Relaxed structures from a DFT study of Sn at the coincidence interface of Cu(111) with Al-terminated α-Al2O3(0001)

They can include metastable forms and reference structures, such as a clean host or a free molecule. Learned potentials proposed many of the starting structures, and made any amorphous part.

A periodic cell (Al32Cu94O48Sn), relaxed in r2SCAN with the first 29 atoms held:
175
Lattice="8.8491 2.1896 0 -6.3208 6.5688 0 0 0 25.072" pbc="T T T"
O 0.329 1.472 20.946
O -5.209 5.547 20.946
O 1.09 8.306 20.946
O -2.054 2.278 20.986
O 4.766 2.576 20.965
O 2.378 3.343 20.965
O -0.176 3.919 20.971
O -2.837 4.761 20.971
O 4.236 5.027 20.965
O 1.584 5.838 20.986
O -0.777 6.645 20.971
O -3.319 7.209 20.986
Al 1.89 1.812 21.514
Al 6.335 2.918 21.514
Al -1.263 5.108 21.515
Al 3.155 6.215 21.514
Cu -2.489 2.88 23.58
Cu 0.013 2.957 23.582
Cu -3.765 5.079 23.582
Cu 1.279 5.161 23.58
Cu -2.58 7.284 23.58
Cu -0.038 7.289 23.582
Cu 2.517 2.939 23.73
Cu 5.046 2.898 23.73
Cu 3.817 5.109 23.73
Cu 1.235 0.764 23.788
Cu 7.571 2.875 23.788
Cu 2.574 7.307 23.788
Cu -1.263 5.108 23.91
Cu -1.243 2.207 0.637
Cu -3.769 6.536 0.638
Cu 1.243 6.559 0.638
Cu 1.255 2.2 0.68
Cu 3.784 2.175 0.65
Cu 6.322 2.158 0.679
Cu -2.551 4.332 0.678
Cu 0.054 4.363 0.672
Cu 2.538 4.388 0.653
Cu 5.077 4.361 0.653
Cu -6.312 6.561 0.721
Cu -1.274 6.606 0.677
Cu 3.825 6.566 0.681
Cu 0.013 1.449 2.726
Cu 2.535 1.438 2.699
Cu 5.061 1.455 2.721
Cu -1.249 3.635 2.708
Cu 1.285 3.635 2.724
Cu 3.804 3.634 2.704
Cu 6.343 3.632 2.701
Cu -5.036 5.819 2.728
Cu -2.515 5.816 2.707
Cu 0.005 5.822 2.702
Cu 2.538 5.83 2.701
Cu 5.064 5.81 2.734
Cu 1.273 8.008 2.723
Cu 1.286 0.705 4.777
Cu -2.507 2.891 4.775
Cu 0.012 2.893 4.769
Cu 2.537 2.903 4.765
Cu 5.069 2.902 4.763
Cu 7.605 2.898 4.772
Cu -3.773 5.087 4.778
Cu -1.249 5.082 4.765
Cu 1.278 5.091 4.76
Cu 3.806 5.083 4.775
Cu -2.517 7.276 4.757
Cu 0.016 7.274 4.754
Cu 2.546 7.276 4.774
Cu 1.277 2.157 6.827
Cu 3.777 2.175 6.8
Cu 6.344 2.162 6.797
Cu 0.016 4.332 6.806
Cu 5.083 4.337 6.835
Cu -2.507 4.352 6.827
Cu 2.543 4.368 6.831
Cu -6.29 6.538 6.826
Cu -3.763 6.544 6.846
Cu -1.241 6.536 6.796
Cu 1.285 6.538 6.821
Cu 3.813 6.538 6.827
Cu -1.247 2.148 6.856
Cu 5.009 1.469 8.762
Cu 0.036 5.743 8.836
Cu 1.306 8.007 8.846
Cu 0.035 1.396 8.902
Cu 2.529 1.418 8.942
Cu -1.265 3.607 8.885
Cu 1.31 3.62 8.859
Cu 3.801 3.626 8.875
Cu 6.358 3.582 8.946
Cu -5.021 5.803 8.882
Cu -2.457 5.829 8.892
Cu 2.549 5.827 8.931
Cu 5.094 5.772 8.853
Cu -0.149 7.307 10.614
Cu 0.086 2.906 10.808
Cu -3.72 4.983 10.804
Cu 3.856 5.079 10.938
Cu 2.547 2.875 10.966
Cu 5.047 2.858 10.95
Cu -1.234 5.03 11.008
Cu 2.622 7.306 10.988
Cu 1.279 0.676 11.078
Cu -2.507 2.847 11.055
Cu 7.647 2.861 11.095
Cu 1.337 5.011 11.063
Cu -2.536 7.246 11.104
Cu -0.859 2.452 12.828
Cu 3.809 3.656 12.844
Cu -3.816 5.999 12.837
Sn 0.714 6.875 12.757
Al 0.07 0.095 13.614
Al 4.328 1.118 13.626
Al 1.296 4.256 13.613
Al 5.67 5.485 13.617
O 0.744 2.814 14.346
O -4.235 4.485 14.308
O 0.249 5.527 14.34
O 2.04 7.305 14.335
O -0.367 7.961 14.294
O -1.075 1.151 14.38
O 3.341 2.301 14.383
O -1.629 3.616 14.357
O 5.195 3.974 14.352
O 2.799 4.719 14.356
O -2.368 6.165 14.371
O -4.748 6.913 14.407
Al 1.889 1.837 15.343
Al 6.302 2.917 15.297
Al -1.269 5.1 15.3
Al 3.176 6.207 15.289
Al -0.644 2.549 15.634
Al 3.787 3.66 15.638
Al -3.784 5.842 15.639
Al 0.632 6.928 15.709
O 7.297 1.899 16.544
O 4.943 2.569 16.536
O -0.279 4.092 16.539
O 4.146 5.19 16.545
O 1.792 5.861 16.545
O -0.875 6.468 16.548
O 3.547 7.566 16.535
O 2.877 0.805 16.571
O 0.513 1.492 16.567
O 2.289 3.194 16.564
O 6.706 4.276 16.554
O -2.639 4.768 16.553
Al 0.002 0.002 17.468
Al 4.419 1.097 17.478
Al -3.16 3.284 17.47
Al 1.262 4.377 17.477
Al 1.896 1.826 17.93
Al 6.317 2.924 17.916
Al -1.269 5.105 17.919
Al 3.166 6.202 17.914
O -0.977 1.037 18.76
O 3.453 2.133 18.773
O 0.849 3.02 18.766
O -1.776 3.607 18.768
O 5.274 4.113 18.766
O -4.131 4.324 18.759
O 2.648 4.707 18.768
O 0.289 5.415 18.763
O -2.303 6.302 18.771
O -4.933 6.891 18.763
O 2.115 7.393 18.752
O -0.511 7.987 18.756
Al -0.636 2.553 19.811
Al 3.792 3.65 19.82
Al -3.789 5.841 19.811
Al 0.635 6.93 19.809
Al 4.433 1.1 20.048
Al 1.266 4.37 20.048
Al 5.681 5.477 20.046
Al -6.32 6.568 20.032

A periodic cell (Al32Cu94O48Sn), relaxed in r2SCAN with the first 29 atoms held:
175
Lattice="8.8491 2.1896 0 -6.3208 6.5688 0 0 0 25.072" pbc="T T T"
O 0.329 1.472 20.946
O -5.209 5.547 20.946
O 1.09 8.306 20.946
O -2.054 2.278 20.986
O 4.766 2.576 20.965
O 2.378 3.343 20.965
O -0.176 3.919 20.971
O -2.837 4.761 20.971
O 4.236 5.027 20.965
O 1.584 5.838 20.986
O -0.777 6.645 20.971
O -3.319 7.209 20.986
Al 1.89 1.812 21.514
Al 6.335 2.918 21.514
Al -1.263 5.108 21.515
Al 3.155 6.215 21.514
Cu -2.489 2.88 23.58
Cu 0.013 2.957 23.582
Cu -3.765 5.079 23.582
Cu 1.279 5.161 23.58
Cu -2.58 7.284 23.58
Cu -0.038 7.289 23.582
Cu 2.517 2.939 23.73
Cu 5.046 2.898 23.73
Cu 3.817 5.109 23.73
Cu 1.235 0.764 23.788
Cu 7.571 2.875 23.788
Cu 2.574 7.307 23.788
Cu -1.263 5.108 23.91
Cu -1.249 2.211 0.637
Cu 3.776 2.179 0.649
Cu 2.53 4.392 0.65
Cu 5.07 4.364 0.65
Cu -3.778 6.538 0.636
Cu 1.234 6.564 0.636
Cu 1.247 2.203 0.678
Cu 6.314 2.16 0.677
Cu -2.558 4.335 0.673
Cu 0.048 4.368 0.674
Cu -1.284 6.61 0.675
Cu 3.816 6.571 0.678
Cu 2.528 8.754 0.722
Cu 2.518 1.441 2.695
Cu -0.003 1.456 2.729
Cu 5.044 1.46 2.721
Cu -1.261 3.644 2.701
Cu 1.273 3.642 2.72
Cu 3.789 3.639 2.697
Cu 6.328 3.637 2.695
Cu -5.055 5.825 2.729
Cu -2.532 5.821 2.7
Cu -0.011 5.833 2.701
Cu 2.521 5.84 2.695
Cu 5.049 5.817 2.721
Cu 1.255 8.016 2.727
Cu 1.259 0.712 4.779
Cu -2.524 2.904 4.752
Cu -0.006 2.909 4.767
Cu 2.523 2.905 4.754
Cu 5.05 2.909 4.755
Cu 7.581 2.91 4.779
Cu -3.797 5.093 4.767
Cu -1.271 5.095 4.76
Cu 1.254 5.107 4.752
Cu 3.783 5.095 4.754
Cu -2.543 7.276 4.752
Cu -0.011 7.285 4.767
Cu 2.516 7.287 4.778
Cu -1.268 2.177 6.842
Cu 1.256 2.17 6.816
Cu 3.77 2.162 6.79
Cu 6.311 2.178 6.816
Cu -2.534 4.365 6.806
Cu -0.015 4.365 6.806
Cu 2.516 4.377 6.791
Cu 5.06 4.357 6.791
Cu -3.804 6.543 6.843
Cu -1.277 6.546 6.806
Cu 1.244 6.557 6.84
Cu 3.777 6.552 6.814
Cu 2.518 8.741 6.844
Cu 5.016 1.428 8.814
Cu 3.78 3.626 8.789
Cu 1.261 3.659 8.817
Cu 5.065 5.8 8.813
Cu 0.005 1.429 8.898
Cu 2.507 1.413 8.901
Cu 6.335 3.636 8.903
Cu -1.304 3.65 8.883
Cu -5.084 5.807 8.901
Cu -2.51 5.829 8.887
Cu -0.021 5.783 8.884
Cu 2.494 5.841 8.894
Cu 1.248 8.028 8.901
Cu 5.081 2.818 10.807
Cu 2.438 2.899 10.812
Cu 0.021 2.967 10.794
Cu -3.762 5.018 10.807
Cu 3.817 5.152 10.794
Cu -0.095 7.26 10.802
Cu 1.221 0.691 11.063
Cu -2.541 2.878 11.092
Cu 7.6 2.877 11.067
Cu -1.282 5.078 11.072
Cu 1.26 5.097 11.092
Cu -2.556 7.278 11.084
Cu 2.517 7.308 11.053
Cu -0.822 2.394 12.82
Sn 3.795 3.648 12.774
Cu -3.829 6.065 12.824
Cu 0.857 6.844 12.821
Al -3.089 3.397 13.623
Al 1.131 4.378 13.624
Al -6.319 6.566 13.616
Al -1.829 7.543 13.62
O 3.422 2.245 14.322
O 0.779 2.844 14.322
O 5.193 4.026 14.326
O -4.242 4.469 14.323
O 2.767 4.669 14.325
O -0.325 8.006 14.322
O -1.059 1.159 14.376
O -1.575 3.622 14.395
O 0.18 5.578 14.396
O -2.392 6.121 14.395
O -4.782 6.903 14.375
O 2.054 7.256 14.374
Al 1.894 1.825 15.295
Al 6.321 2.912 15.296
Al 3.166 6.204 15.296
Al -1.263 5.107 15.354
Al -0.625 2.55 15.637
Al -3.796 5.834 15.637
Al 0.633 6.938 15.636
Al 3.794 3.648 15.71
O 2.885 0.813 16.54
O 4.948 2.572 16.541
O 2.285 3.185 16.54
O 6.703 4.278 16.541
O 4.148 5.185 16.541
O 1.793 5.852 16.541
O 0.526 1.486 16.553
O 7.3 1.898 16.553
O -0.28 4.079 16.572
O -2.645 4.77 16.572
O -0.864 6.473 16.572
O 3.556 7.559 16.553
Al -3.154 3.284 17.478
Al 1.262 4.382 17.478
Al -6.32 6.567 17.462
Al -1.897 7.657 17.478
Al 1.894 1.82 17.916
Al 6.327 2.917 17.916
Al -1.263 5.108 17.936
Al 3.16 6.207 17.916
O -0.971 1.041 18.758
O 3.451 2.132 18.762
O 0.857 3.017 18.763
O -1.776 3.606 18.775
O 5.278 4.109 18.762
O -4.133 4.318 18.763
O 2.652 4.703 18.762
O 0.294 5.414 18.775
O -2.307 6.303 18.775
O -4.931 6.889 18.758
O 2.113 7.394 18.758
O -0.512 7.989 18.763
Al -0.633 2.553 19.811
Al 3.793 3.648 19.819
Al -3.791 5.84 19.812
Al 0.635 6.931 19.812
Al 4.432 1.1 20.048
Al 1.267 4.37 20.048
Al 5.681 5.476 20.048
Al -6.32 6.568 20.03

A slab (Al32Cu95O48Sn), relaxed in r2SCAN with the first 29 atoms held:
176
Lattice="8.8491 2.1896 0 -6.3208 6.5688 0 0 0 36.88" pbc="T T F"
O 0.33 1.472 13.375
O -2.054 2.278 13.415
O 4.767 2.576 13.393
O 2.378 3.343 13.393
O -0.175 3.919 13.4
O -2.837 4.761 13.4
O 4.237 5.027 13.393
O -5.208 5.547 13.375
O 1.584 5.838 13.415
O -0.777 6.645 13.4
O -3.318 7.209 13.415
O 1.09 8.306 13.375
Al 1.89 1.812 13.943
Al 6.336 2.918 13.943
Al -1.263 5.108 13.944
Al 3.155 6.215 13.943
Cu -2.489 2.88 16.008
Cu 0.013 2.957 16.011
Cu -3.764 5.079 16.011
Cu 1.28 5.161 16.008
Cu -2.579 7.284 16.008
Cu -0.038 7.289 16.011
Cu 1.235 0.764 16.216
Cu 2.517 2.939 16.158
Cu 5.047 2.898 16.158
Cu 7.571 2.875 16.216
Cu 3.818 5.109 16.158
Cu 2.575 7.307 16.216
Cu -1.263 5.108 16.338
Al -3.159 3.283 6.5
Al 1.266 4.379 6.5
Al -6.319 6.568 6.5
Al -1.895 7.663 6.5
O -1.109 1.205 6.766
O 3.316 2.299 6.766
O 0.777 2.815 6.767
O -1.56 3.643 6.768
O 5.201 3.91 6.766
O -4.268 4.488 6.767
O 2.864 4.737 6.766
O 0.155 5.583 6.768
O -2.383 6.099 6.768
O -4.721 6.927 6.766
O 2.041 7.194 6.766
O -0.297 8.021 6.767
Al 1.898 1.824 7.718
Al 6.322 2.919 7.718
Al -1.263 5.108 7.72
Al 3.162 6.203 7.718
Al -0.631 2.554 7.954
Al 3.794 3.649 7.954
Al -3.791 5.838 7.954
Al 0.633 6.933 7.954
O 2.886 0.793 8.974
O 0.511 1.485 8.972
O 7.309 1.888 8.972
O 4.935 2.58 8.975
O 2.298 3.195 8.975
O -0.276 4.077 8.976
O 6.721 4.29 8.974
O -2.649 4.77 8.976
O 4.149 5.171 8.975
O 1.775 5.863 8.974
O -0.863 6.478 8.976
O 3.561 7.573 8.972
Al -3.159 3.284 9.879
Al 1.265 4.378 9.879
Al -6.319 6.568 9.873
Al -1.894 7.663 9.879
Al 1.899 1.825 10.303
Al 6.32 2.919 10.303
Al -1.263 5.108 10.305
Al 3.162 6.201 10.303
O -0.982 1.035 11.194
O 3.445 2.126 11.203
O 0.86 3.013 11.196
O -1.775 3.619 11.204
O 5.287 4.108 11.203
O -4.139 4.317 11.196
O 2.65 4.712 11.203
O 0.284 5.409 11.204
O -2.297 6.297 11.204
O -4.931 6.902 11.194
O 2.124 7.388 11.194
O -0.51 7.995 11.196
Al -0.633 2.554 12.204
Al 3.794 3.649 12.213
Al -3.789 5.84 12.204
Al 0.634 6.931 12.204
Al -6.319 6.568 12.437
Al 4.433 1.099 12.451
Al 1.267 4.37 12.451
Al 5.683 5.476 12.451
Cu -1.249 2.213 18.143
Cu -3.774 6.538 18.142
Cu 1.235 6.562 18.143
Cu 1.249 2.202 18.184
Cu 3.778 2.177 18.158
Cu 6.316 2.162 18.184
Cu -2.557 4.337 18.187
Cu 0.047 4.368 18.187
Cu 2.531 4.392 18.159
Cu 5.071 4.363 18.16
Cu -1.28 6.608 18.188
Cu 3.816 6.57 18.184
Cu 2.529 8.755 18.237
Cu 2.524 1.437 20.212
Cu -0.001 1.46 20.247
Cu 5.049 1.46 20.244
Cu -1.26 3.646 20.229
Cu 1.276 3.637 20.244
Cu 3.791 3.638 20.215
Cu 6.332 3.64 20.213
Cu -5.048 5.822 20.247
Cu -2.526 5.819 20.228
Cu -0.01 5.828 20.229
Cu 2.519 5.836 20.213
Cu 5.048 5.816 20.244
Cu 1.254 8.011 20.246
Cu 1.264 0.716 22.298
Cu -2.529 2.91 22.29
Cu -0.004 2.916 22.304
Cu 2.532 2.896 22.286
Cu 5.055 2.916 22.287
Cu 7.578 2.91 22.298
Cu -3.789 5.088 22.305
Cu -1.269 5.095 22.322
Cu 1.252 5.096 22.29
Cu 3.776 5.091 22.286
Cu -2.531 7.278 22.29
Cu -0.013 7.281 22.303
Cu 2.521 7.28 22.297
Cu 3.798 2.167 24.343
Cu 2.508 4.351 24.343
Cu 5.044 4.377 24.343
Cu 2.52 8.741 24.347
Cu -1.273 2.183 24.361
Cu 1.26 2.178 24.352
Cu 6.305 2.174 24.351
Cu -2.534 4.361 24.398
Cu -0.01 4.365 24.398
Cu -3.792 6.547 24.361
Cu -1.276 6.549 24.398
Cu 1.247 6.546 24.361
Cu 3.786 6.544 24.35
Cu -0.004 1.445 26.395
Cu 2.533 1.441 26.394
Cu 5.046 1.429 26.447
Cu 1.248 3.628 26.447
Cu 3.781 3.625 26.377
Cu 6.298 3.637 26.394
Cu -5.064 5.804 26.393
Cu 2.514 5.798 26.392
Cu 5.05 5.818 26.448
Cu 1.243 8.006 26.393
Cu -1.277 3.615 26.479
Cu -2.548 5.822 26.478
Cu 0 5.819 26.478
Cu 1.263 0.689 28.403
Cu 2.506 2.911 28.436
Cu 5.032 2.872 28.436
Cu 7.578 2.906 28.402
Cu 3.802 5.078 28.436
Cu 2.503 7.266 28.401
Cu -0.001 2.889 28.535
Cu -3.81 5.071 28.534
Cu -1.276 5.081 28.505
Cu -0.015 7.281 28.536
Cu -2.537 2.876 28.565
Cu 1.262 5.09 28.561
Cu -2.554 7.274 28.565
Cu 2.163 1.608 30.395
Cu 6.332 3.225 30.394
Cu 3.779 3.619 30.366
Cu 2.829 6.018 30.392
Sn 2.519 8.723 30.684

A slab (Al32Cu94O48Sn), relaxed in r2SCAN with the first 29 atoms held:
175
Lattice="8.8491 2.1896 0 -6.3208 6.5688 0 0 0 36.88" pbc="T T F"
O 0.33 1.472 13.375
O -2.054 2.278 13.415
O 4.767 2.576 13.393
O 2.378 3.343 13.393
O -0.175 3.919 13.4
O -2.837 4.761 13.4
O 4.237 5.027 13.393
O -5.208 5.547 13.375
O 1.584 5.838 13.415
O -0.777 6.645 13.4
O -3.318 7.209 13.415
O 1.09 8.306 13.375
Al 1.89 1.812 13.943
Al 6.336 2.918 13.943
Al -1.263 5.108 13.944
Al 3.155 6.215 13.943
Cu -2.489 2.88 16.008
Cu 0.013 2.957 16.011
Cu -3.764 5.079 16.011
Cu 1.28 5.161 16.008
Cu -2.579 7.284 16.008
Cu -0.038 7.289 16.011
Cu 1.235 0.764 16.216
Cu 2.517 2.939 16.158
Cu 5.047 2.898 16.158
Cu 7.571 2.875 16.216
Cu 3.818 5.109 16.158
Cu 2.575 7.307 16.216
Cu -1.263 5.108 16.338
Al -3.159 3.283 6.498
Al 1.266 4.379 6.499
Al -6.319 6.568 6.5
Al -1.895 7.663 6.499
O -1.109 1.205 6.764
O 3.316 2.299 6.765
O 0.777 2.816 6.766
O -1.56 3.643 6.766
O 5.201 3.909 6.765
O -4.268 4.488 6.766
O 2.864 4.737 6.765
O 0.155 5.583 6.766
O -2.383 6.099 6.766
O -4.72 6.927 6.765
O 2.041 7.193 6.765
O -0.297 8.021 6.766
Al 1.898 1.824 7.717
Al 6.322 2.919 7.717
Al -1.263 5.108 7.719
Al 3.162 6.203 7.717
Al -0.631 2.554 7.953
Al 3.794 3.649 7.953
Al -3.791 5.838 7.953
Al 0.633 6.933 7.953
O 2.886 0.793 8.973
O 0.511 1.485 8.971
O 7.309 1.888 8.971
O 4.935 2.58 8.974
O 2.298 3.195 8.974
O -0.277 4.077 8.975
O 6.721 4.29 8.973
O -2.649 4.77 8.975
O 4.149 5.171 8.974
O 1.775 5.863 8.973
O -0.863 6.478 8.975
O 3.561 7.573 8.971
Al -3.159 3.284 9.878
Al 1.265 4.378 9.878
Al -6.319 6.568 9.872
Al -1.894 7.663 9.878
Al 1.899 1.825 10.302
Al 6.321 2.919 10.302
Al -1.263 5.108 10.305
Al 3.162 6.201 10.302
O -0.982 1.035 11.193
O 3.445 2.126 11.203
O 0.86 3.013 11.195
O -1.775 3.619 11.204
O 5.287 4.108 11.203
O -4.139 4.317 11.195
O 2.65 4.712 11.203
O 0.284 5.409 11.204
O -2.297 6.297 11.204
O -4.931 6.902 11.193
O 2.124 7.388 11.193
O -0.51 7.995 11.195
Al -0.633 2.554 12.204
Al 3.794 3.649 12.213
Al -3.79 5.84 12.204
Al 0.634 6.931 12.204
Al -6.319 6.568 12.437
Al 4.432 1.099 12.451
Al 1.266 4.371 12.451
Al 5.683 5.476 12.451
Cu -1.25 2.212 18.144
Cu -3.774 6.539 18.142
Cu 1.236 6.562 18.144
Cu 1.249 2.202 18.186
Cu 3.776 2.178 18.159
Cu 6.316 2.162 18.186
Cu -2.558 4.338 18.184
Cu 0.048 4.366 18.184
Cu 2.533 4.394 18.16
Cu 5.072 4.362 18.16
Cu -1.279 6.608 18.186
Cu 3.816 6.57 18.186
Cu 2.529 8.754 18.233
Cu 2.523 1.439 20.218
Cu -0.002 1.456 20.244
Cu 5.047 1.459 20.243
Cu -1.263 3.644 20.224
Cu 1.276 3.639 20.243
Cu 3.792 3.638 20.221
Cu 6.33 3.638 20.219
Cu -5.05 5.825 20.243
Cu -2.526 5.823 20.224
Cu -0.006 5.827 20.225
Cu 2.522 5.836 20.219
Cu 5.051 5.815 20.242
Cu 1.258 8.012 20.243
Cu 1.259 0.716 22.302
Cu -2.53 2.906 22.297
Cu -0.005 2.913 22.291
Cu 2.529 2.9 22.294
Cu 5.054 2.912 22.295
Cu 7.581 2.905 22.302
Cu -3.791 5.092 22.291
Cu -1.269 5.095 22.302
Cu 1.258 5.098 22.298
Cu 3.781 5.093 22.294
Cu -2.534 7.281 22.298
Cu -0.01 7.281 22.291
Cu 2.524 7.285 22.301
Cu -1.265 2.177 24.36
Cu 1.254 2.177 24.353
Cu 3.79 2.174 24.36
Cu 6.31 2.168 24.352
Cu -2.535 4.363 24.371
Cu -0.009 4.364 24.372
Cu 2.519 4.357 24.362
Cu 5.044 4.367 24.361
Cu -3.801 6.543 24.36
Cu -1.273 6.55 24.372
Cu 1.249 6.557 24.36
Cu 3.79 6.552 24.353
Cu 2.52 8.742 24.368
Cu -0.003 1.438 26.426
Cu 2.518 1.434 26.395
Cu 5.053 1.434 26.432
Cu -1.271 3.621 26.435
Cu 1.25 3.619 26.434
Cu 3.782 3.625 26.434
Cu 6.311 3.625 26.396
Cu -5.07 5.808 26.424
Cu -2.544 5.813 26.434
Cu -0.008 5.82 26.435
Cu 2.516 5.816 26.396
Cu 5.043 5.822 26.434
Cu 1.25 8.01 26.425
Cu 1.237 0.688 28.47
Cu -2.532 2.919 28.47
Cu -0.03 2.875 28.52
Cu 2.494 2.888 28.471
Cu 5.059 2.87 28.472
Cu 7.595 2.884 28.471
Cu -3.808 5.106 28.521
Cu -1.274 5.08 28.475
Cu 1.227 5.074 28.472
Cu 3.794 5.102 28.472
Cu -2.518 7.249 28.469
Cu 0.014 7.262 28.519
Cu 2.514 7.292 28.469
Cu 2.537 1.407 30.362
Cu 6.318 3.646 30.362
Cu 2.493 5.811 30.362
Sn 3.779 3.622 30.83

A slab (Al32Cu94O48Sn), relaxed in r2SCAN with the first 29 atoms held:
175
Lattice="8.8491 2.1896 0 -6.3208 6.5688 0 0 0 36.88" pbc="T T F"
O 0.33 1.472 13.375
O -2.054 2.278 13.415
O 4.767 2.576 13.393
O 2.378 3.343 13.393
O -0.175 3.919 13.4
O -2.837 4.761 13.4
O 4.237 5.027 13.393
O -5.208 5.547 13.375
O 1.584 5.838 13.415
O -0.777 6.645 13.4
O -3.318 7.209 13.415
O 1.09 8.306 13.375
Al 1.89 1.812 13.943
Al 6.336 2.918 13.943
Al -1.263 5.108 13.944
Al 3.155 6.215 13.943
Cu -2.489 2.88 16.008
Cu 0.013 2.957 16.011
Cu -3.764 5.079 16.011
Cu 1.28 5.161 16.008
Cu -2.579 7.284 16.008
Cu -0.038 7.289 16.011
Cu 1.235 0.764 16.216
Cu 2.517 2.939 16.158
Cu 5.047 2.898 16.158
Cu 7.571 2.875 16.216
Cu 3.818 5.109 16.158
Cu 2.575 7.307 16.216
Cu -1.263 5.108 16.338
Al -3.159 3.283 6.499
Al 1.266 4.379 6.499
Al -6.319 6.568 6.5
Al -1.895 7.663 6.498
O -1.109 1.205 6.764
O 3.316 2.3 6.765
O 0.777 2.816 6.765
O -1.56 3.643 6.766
O 5.201 3.909 6.765
O -4.268 4.489 6.765
O 2.864 4.737 6.765
O 0.155 5.583 6.766
O -2.383 6.099 6.766
O -4.72 6.927 6.764
O 2.041 7.193 6.764
O -0.297 8.021 6.765
Al 1.898 1.824 7.716
Al 6.322 2.919 7.716
Al -1.263 5.108 7.719
Al 3.162 6.203 7.716
Al -0.631 2.554 7.953
Al 3.794 3.649 7.953
Al -3.791 5.838 7.953
Al 0.633 6.933 7.953
O 2.886 0.793 8.973
O 0.511 1.485 8.97
O 7.309 1.888 8.97
O 4.935 2.58 8.974
O 2.298 3.195 8.974
O -0.276 4.077 8.975
O 6.721 4.29 8.973
O -2.649 4.77 8.975
O 4.149 5.171 8.974
O 1.775 5.863 8.973
O -0.863 6.478 8.975
O 3.561 7.573 8.97
Al -3.159 3.284 9.878
Al 1.265 4.378 9.878
Al -6.319 6.568 9.872
Al -1.894 7.663 9.878
Al 1.899 1.825 10.302
Al 6.321 2.919 10.302
Al -1.263 5.108 10.304
Al 3.162 6.201 10.302
O -0.982 1.035 11.193
O 3.445 2.126 11.203
O 0.86 3.013 11.195
O -1.775 3.619 11.204
O 5.287 4.108 11.203
O -4.139 4.317 11.195
O 2.65 4.712 11.203
O 0.284 5.409 11.204
O -2.297 6.297 11.204
O -4.931 6.902 11.193
O 2.124 7.388 11.193
O -0.51 7.995 11.195
Al -0.633 2.554 12.203
Al 3.794 3.649 12.213
Al -3.79 5.84 12.204
Al 0.634 6.931 12.204
Al -6.319 6.568 12.437
Al 4.433 1.099 12.451
Al 1.266 4.37 12.451
Al 5.683 5.476 12.451
Cu -1.25 2.212 18.144
Cu -3.777 6.538 18.142
Cu 1.235 6.561 18.142
Cu 1.249 2.202 18.184
Cu 3.776 2.177 18.159
Cu 6.315 2.16 18.186
Cu -2.557 4.337 18.183
Cu 0.048 4.367 18.183
Cu 2.532 4.393 18.163
Cu 5.071 4.362 18.159
Cu -1.28 6.607 18.186
Cu 3.816 6.569 18.184
Cu 2.528 8.752 18.234
Cu 2.519 1.439 20.216
Cu -0.004 1.455 20.243
Cu 5.045 1.457 20.245
Cu -1.262 3.645 20.224
Cu 1.273 3.638 20.243
Cu 3.793 3.636 20.221
Cu 6.33 3.636 20.216
Cu -5.051 5.822 20.247
Cu -2.53 5.821 20.22
Cu -0.009 5.828 20.225
Cu 2.522 5.838 20.218
Cu 5.048 5.814 20.239
Cu 1.255 8.011 20.246
Cu 1.253 0.713 22.302
Cu -2.53 2.903 22.285
Cu -0.009 2.91 22.295
Cu 2.525 2.9 22.289
Cu 5.055 2.907 22.296
Cu 7.579 2.904 22.306
Cu -3.795 5.087 22.294
Cu -1.274 5.098 22.3
Cu 1.256 5.103 22.288
Cu 3.782 5.093 22.29
Cu -2.543 7.276 22.29
Cu -0.014 7.282 22.301
Cu 2.519 7.286 22.308
Cu 1.248 2.173 24.348
Cu 3.783 2.167 24.343
Cu 2.513 4.363 24.346
Cu 5.05 4.361 24.347
Cu -1.273 2.175 24.366
Cu 6.312 2.167 24.372
Cu -2.536 4.357 24.362
Cu -0.013 4.371 24.353
Cu -3.812 6.535 24.358
Cu 3.78 6.548 24.358
Cu -1.287 6.553 24.375
Cu 1.246 6.559 24.375
Cu 2.513 8.739 24.389
Cu -0.01 1.44 26.437
Cu 2.508 1.419 26.382
Cu 5.031 1.438 26.425
Cu -1.266 3.633 26.425
Cu 1.243 3.633 26.399
Cu 3.779 3.626 26.391
Cu 6.316 3.628 26.419
Cu -5.078 5.794 26.445
Cu -2.555 5.808 26.43
Cu -0.018 5.823 26.437
Cu 2.507 5.815 26.415
Cu 5.046 5.807 26.409
Cu 1.243 8.011 26.474
Cu 2.498 2.872 28.383
Cu 5.083 2.878 28.443
Cu 3.78 5.12 28.45
Cu 1.234 0.655 28.475
Cu -2.517 2.912 28.466
Cu -0.032 2.905 28.492
Cu -3.803 5.066 28.494
Cu -1.287 5.09 28.48
Cu 1.22 5.107 28.496
Cu -2.557 7.242 28.483
Cu -0.041 7.28 28.516
Cu 2.491 7.264 28.517
Cu 7.584 2.914 28.551
Cu 1.317 2.153 30.362
Cu 3.78 2.224 30.375
Cu 5.055 4.326 30.359
Sn 2.454 4.506 30.763
